Relaxed structures: R-3 MgTiO3(10-14) on Pm-3m BaZrO3(110)

2 cells of MgTiO3(10-14) on 3 of BaZrO3(110), with [20-2-1] along [1-11]; the film is strained by +1.8% and −2.1% in the plane and +0.5% along its normal. The learned potential PET-MAD placed the film on the substrate, for up to three pairs of terminations. DFT then relaxed up to 6 Å on each side of the interface, with the rest of the substrate held and the rest of the film rigid, and the same atoms of each slab alone.

The interface (21 Ba, 28 Mg, 147 O, 28 Ti and 21 Zr atoms), relaxed in r2SCAN+rVV10:
245
Lattice="4.1947 5.9322 0 -8.3894 5.9322 0 0 0 53.76" pbc="T T F"
O -6.289 4.788 7.182
O -2.095 4.788 7.182
O 2.1 4.788 7.182
O 0.003 2.798 8.123
O -4.192 8.73 8.123
O 0.003 8.73 8.123
Ba 0.002 0.053 8.176
Zr -2.096 3.191 8.248
Zr 2.099 3.191 8.248
Ba -4.193 5.985 8.176
Ba 0.002 5.985 8.176
Zr -2.096 9.123 8.248
O -6.291 7.266 9.57
O -2.097 7.266 9.57
O 2.098 7.266 9.57
O -2.099 4.259 9.896
O 2.096 4.259 9.896
O -2.099 10.191 9.896
Ba -4.194 2.973 11.226
Ba 0.001 2.973 11.226
O -4.194 5.914 11.178
O 0.001 5.914 11.178
Zr -6.292 5.969 11.18
Zr -2.097 5.969 11.18
Zr 2.097 5.969 11.18
Ba -4.194 8.905 11.226
O -4.194 11.846 11.178
O -2.097 1.483 12.678
O -6.292 4.449 12.678
O -2.097 4.449 12.678
O 2.097 4.449 12.678
O -6.292 7.415 12.678
O -2.097 7.415 12.678
Ba 0 0 14.161
O -4.195 2.966 14.161
Zr -2.097 2.966 14.161
O 0 2.966 14.161
Zr 2.097 2.966 14.161
Ba -4.195 5.932 14.161
Ba 0 5.932 14.161
O -4.195 8.898 14.161
Zr -2.097 8.898 14.161
O -2.097 1.483 15.644
O -6.292 4.449 15.644
O -2.097 4.449 15.644
O 2.097 4.449 15.644
O -6.292 7.415 15.644
O -2.097 7.415 15.644
O 0 0 17.127
Ba -4.195 2.966 17.127
Ba 0 2.966 17.127
Zr -6.292 5.932 17.127
O -4.195 5.932 17.127
Zr -2.097 5.932 17.127
O 0 5.932 17.127
Zr 2.097 5.932 17.127
Ba -4.195 8.898 17.127
O -2.097 1.483 18.61
O -6.292 4.449 18.61
O -2.097 4.449 18.61
O 2.097 4.449 18.61
O -6.292 7.415 18.61
O -2.097 7.415 18.61
Ba 0 0 20.093
O -4.195 2.966 20.093
Zr -2.097 2.966 20.093
O 0 2.966 20.093
Zr 2.097 2.966 20.093
Ba -4.195 5.932 20.093
Ba 0 5.932 20.093
O -4.195 8.898 20.093
Zr -2.097 8.898 20.093
O -2.097 1.483 21.576
O -6.292 4.449 21.576
O -2.097 4.449 21.576
O 2.097 4.449 21.576
O -6.292 7.415 21.576
O -2.097 7.415 21.576
O -0.018 0.054 22.999
Ba 0.053 2.979 23.043
O 0.016 5.851 23.025
Zr 2.099 5.933 23.013
Ba -4.164 8.897 23.033
Zr -6.292 5.941 23.06
O -4.197 5.911 23.072
Zr -2.101 5.973 23.074
Ba -0.097 8.916 23.077
O -2.205 10.326 24.439
O 2.113 4.47 24.603
O 2.029 7.311 24.628
O -6.323 7.361 24.622
O -1.955 7.354 24.557
O -2.083 4.571 24.692
O -4.162 8.51 25.507
Ba 0.082 0.166 25.847
O -0.082 8.928 25.771
Zr -2.112 2.949 25.895
O 0.012 2.899 25.872
Ba -0.027 5.944 25.891
Ba -4.259 5.96 25.95
Zr -6.168 9.001 26.052
Zr -2.184 9.044 26.098
O -4.853 10.109 27.136
O -6.34 4.805 27.156
O -2.357 2.78 27.792
O 1.233 4.462 27.798
O -2.839 7.572 27.776
O -5.785 7.818 28.119
O -1.419 5.369 28.403
O 3.568 6.36 28.553
O -0.726 8.965 28.666
Ti 3.122 4.63 28.805
Mg -3.187 4.206 28.92
Ti -1.241 7.31 29.039
Mg 0.939 1.512 29.122
Mg -6.163 4.539 29.13
Ti -4.212 7.607 29.111
Ti 0.152 4.667 29.243
Mg -1.976 1.694 29.35
O -4.436 5.764 29.424
O -3.809 9.567 29.546
O 0.474 6.623 29.59
O -0.289 2.904 29.702
O 1.884 4.488 30.318
O -2.37 7.408 30.425
O -7.001 6.14 30.52
O -2.764 3.241 30.603
O -4.904 7.814 31.073
O -1.337 1.077 31.308
O -5.54 4.049 31.255
O -0.629 4.915 31.292
Mg -3.14 9.017 31.519
Ti -0.971 3.144 31.634
Ti -5.212 6.016 31.556
Mg 1.087 6.059 31.582
Ti 0.242 0.407 32.01
Ti -3.947 3.381 32.019
Mg 2.359 3.389 31.954
Mg -1.854 6.337 32.05
O 0.63 2.414 32.322
O -3.611 5.396 32.31
O -0.151 7.532 32.345
O -4.337 10.48 32.337
O -6.303 6.183 33.036
O -2.139 3.233 33.091
O -2.656 7.943 33.247
O 1.557 4.971 33.26
O -0.424 0.654 33.983
O -4.619 3.62 33.983
O -1.188 5.758 33.988
O -5.383 8.724 33.988
Mg 1.253 1.85 34.315
Mg -2.942 4.816 34.315
Ti 3.359 4.805 34.317
Ti -0.836 7.771 34.317
Mg -1.676 2.121 34.722
Mg -5.871 5.087 34.722
Ti 0.413 5.098 34.72
Ti -3.781 8.064 34.72
O 0.766 7.109 35.048
O -3.428 10.075 35.048
O 0.002 3.316 35.053
O -4.193 6.282 35.053
O 2.218 4.929 35.786
O -1.977 7.896 35.786
O -2.479 3.717 35.972
O -6.673 6.684 35.972
O -1.028 1.535 36.709
O -5.222 4.501 36.709
O -0.264 5.33 36.704
O -4.458 8.296 36.704
Ti -0.676 3.549 37.038
Ti -4.871 6.515 37.038
Mg 1.413 6.525 37.036
Mg -2.781 9.491 37.036
Ti 0.574 0.876 37.44
Ti -3.621 3.842 37.44
Mg 2.679 3.83 37.443
Mg -1.516 6.796 37.443
O 0.926 2.886 37.769
O -3.268 5.853 37.769
O 0.162 7.991 37.774
O -4.032 10.957 37.774
O -1.817 3.673 38.506
O -6.012 6.639 38.506
O 1.876 5.427 38.693
O -2.318 8.393 38.693
O -0.103 1.107 39.425
O -4.298 4.074 39.425
O -0.867 6.211 39.429
O -5.062 9.177 39.429
Mg 1.573 2.303 39.756
Mg -2.621 5.269 39.756
Ti 3.679 5.258 39.758
Ti -0.516 8.224 39.758
Mg -1.356 2.574 40.164
Mg -5.55 5.54 40.164
Ti 0.734 5.551 40.161
Ti -3.461 8.518 40.161
O 0.322 3.769 40.495
O -3.872 6.735 40.495
O 1.087 7.562 40.49
O -3.108 10.528 40.49
O 2.538 5.383 41.227
O -1.657 8.349 41.227
O -2.157 4.159 41.422
O -6.352 7.125 41.422
O 0.04 5.8 42.13
O -4.155 8.766 42.13
O -0.706 1.997 42.184
O -4.901 4.963 42.184
Ti -0.349 4.018 42.468
Ti -4.543 6.984 42.468
Mg 1.736 6.972 42.473
Mg -2.459 9.938 42.473
Ti 0.894 1.304 42.895
Ti -3.301 4.27 42.895
Mg 3.041 4.319 42.89
Mg -1.154 7.285 42.89
O 1.268 3.353 43.154
O -2.927 6.319 43.154
O 0.523 8.435 43.23
O -3.672 11.401 43.23
O -1.48 4.166 43.945
O -5.675 7.132 43.945
O 2.198 5.853 44.104
O -1.997 8.819 44.104
O 0.318 1.576 44.921
O -3.877 4.542 44.921
O -0.526 6.683 44.996
O -4.721 9.649 44.996
Mg 1.853 2.926 45.052
Mg -2.341 5.892 45.052
Ti -0.137 8.625 45.314
Ti -4.332 11.591 45.314
Mg -0.984 2.957 45.476
Mg -5.179 5.923 45.476
Ti 1.198 5.949 45.62
Ti -2.997 8.915 45.62
O 0.576 4.235 45.93
O -3.619 7.201 45.93
O -2.731 2.114 45.968
O -6.926 5.08 45.968
O 2.817 5.856 46.597
O -1.377 8.823 46.597

The strained slab of R-3 MgTiO3(10-14) alone (28 Mg, 84 O and 28 Ti atoms), relaxed in r2SCAN+rVV10:
140
Lattice="4.1947 5.9322 0 -8.3894 5.9322 0 0 0 32" pbc="T T F"
O 1.272 4.495 6.64
O -2.922 7.46 6.64
O -1.573 5.275 7.271
O 3.513 6.121 7.312
O -5.767 8.241 7.271
O -0.681 9.087 7.312
Ti 2.888 4.412 7.615
Ti -1.306 7.379 7.615
Mg 0.881 1.472 7.759
Mg -3.314 4.438 7.759
Ti 0.031 4.709 7.922
Ti -4.163 7.675 7.921
Mg -1.958 1.498 8.18
Mg -6.153 4.464 8.18
O 0.423 6.637 8.245
O -3.772 9.603 8.245
O -0.414 2.85 8.32
O -4.609 5.816 8.32
O 1.898 4.507 9.135
O -2.297 7.473 9.135
O -2.818 3.224 9.285
O -7.013 6.19 9.285
O -0.621 4.893 9.998
O -4.816 7.86 9.999
O -1.373 1.069 10.083
O -5.568 4.035 10.082
Ti -0.991 3.12 10.332
Ti -5.186 6.087 10.332
Mg 1.056 6.036 10.357
Mg -3.139 9.002 10.357
Ti 0.25 0.406 10.764
Ti -3.946 3.372 10.764
Mg 2.359 3.38 10.76
Mg -1.835 6.346 10.76
O 0.604 2.43 11.046
O -3.59 5.396 11.046
O -0.141 7.523 11.104
O -4.336 10.489 11.104
O -2.139 3.232 11.805
O -6.333 6.199 11.805
O 1.553 4.963 12.021
O -2.642 7.929 12.021
O -0.425 0.658 12.741
O -4.62 3.624 12.741
O -1.189 5.762 12.746
O -5.384 8.728 12.746
Mg 1.252 1.853 13.073
Mg -2.943 4.819 13.073
Ti 3.357 4.809 13.075
Ti -0.838 7.775 13.075
Mg -1.677 2.125 13.48
Mg -5.872 5.091 13.48
Ti 0.412 5.102 13.478
Ti -3.783 8.068 13.478
O 0 3.319 13.811
O -4.194 6.286 13.811
O 0.765 7.113 13.806
O -3.43 10.079 13.806
O 2.216 4.933 14.544
O -1.979 7.899 14.544
O -2.48 3.721 14.731
O -6.675 6.687 14.731
O -1.029 1.539 15.467
O -5.224 4.505 15.467
O -0.265 5.334 15.462
O -4.46 8.3 15.462
Ti -0.678 3.553 15.796
Ti -4.872 6.519 15.796
Mg 1.412 6.529 15.794
Mg -2.783 9.495 15.794
Ti 0.572 0.88 16.199
Ti -3.623 3.846 16.199
Mg 2.677 3.834 16.201
Mg -1.517 6.8 16.201
O 0.925 2.89 16.527
O -3.27 5.856 16.527
O 0.161 7.995 16.532
O -4.034 10.961 16.532
O -1.818 3.677 17.264
O -6.013 6.643 17.264
O 1.875 5.431 17.451
O -2.32 8.397 17.451
O -0.105 1.111 18.183
O -4.3 4.077 18.183
O -0.869 6.215 18.187
O -5.064 9.181 18.187
Mg 1.572 2.307 18.514
Mg -2.623 5.273 18.514
Ti 3.677 5.262 18.516
Ti -0.517 8.228 18.516
Mg -1.357 2.578 18.922
Mg -5.552 5.544 18.922
Ti 0.732 5.555 18.919
Ti -3.463 8.521 18.919
O 1.085 7.566 19.248
O -3.11 10.532 19.248
O 0.321 3.773 19.253
O -3.874 6.739 19.253
O 2.537 5.386 19.985
O -1.658 8.352 19.985
O -2.159 4.163 20.18
O -6.354 7.129 20.18
O -0.708 2.001 20.942
O -4.903 4.967 20.942
O 0.038 5.804 20.888
O -4.156 8.77 20.888
Ti -0.35 4.021 21.226
Ti -4.545 6.988 21.226
Mg 1.734 6.976 21.231
Mg -2.46 9.942 21.231
Mg 3.039 4.323 21.648
Mg -1.155 7.289 21.648
Ti 0.892 1.308 21.653
Ti -3.303 4.274 21.653
O 1.266 3.357 21.912
O -2.929 6.323 21.912
O 0.521 8.438 21.988
O -3.673 11.405 21.988
O -1.482 4.17 22.703
O -5.676 7.136 22.703
O 2.196 5.857 22.862
O -1.998 8.823 22.862
O 0.316 1.58 23.679
O -3.879 4.546 23.679
Mg 1.852 2.93 23.81
Mg -2.343 5.896 23.81
O -0.527 6.687 23.754
O -4.722 9.653 23.754
Ti -0.139 8.629 24.072
Ti -4.334 11.595 24.072
Mg -0.986 2.961 24.235
Mg -5.181 5.927 24.235
Ti 1.197 5.953 24.378
Ti -2.998 8.919 24.378
O -2.733 2.118 24.726
O 0.574 4.239 24.689
O -6.928 5.084 24.726
O -3.621 7.205 24.689
O 2.816 5.86 25.355
O -1.379 8.826 25.355
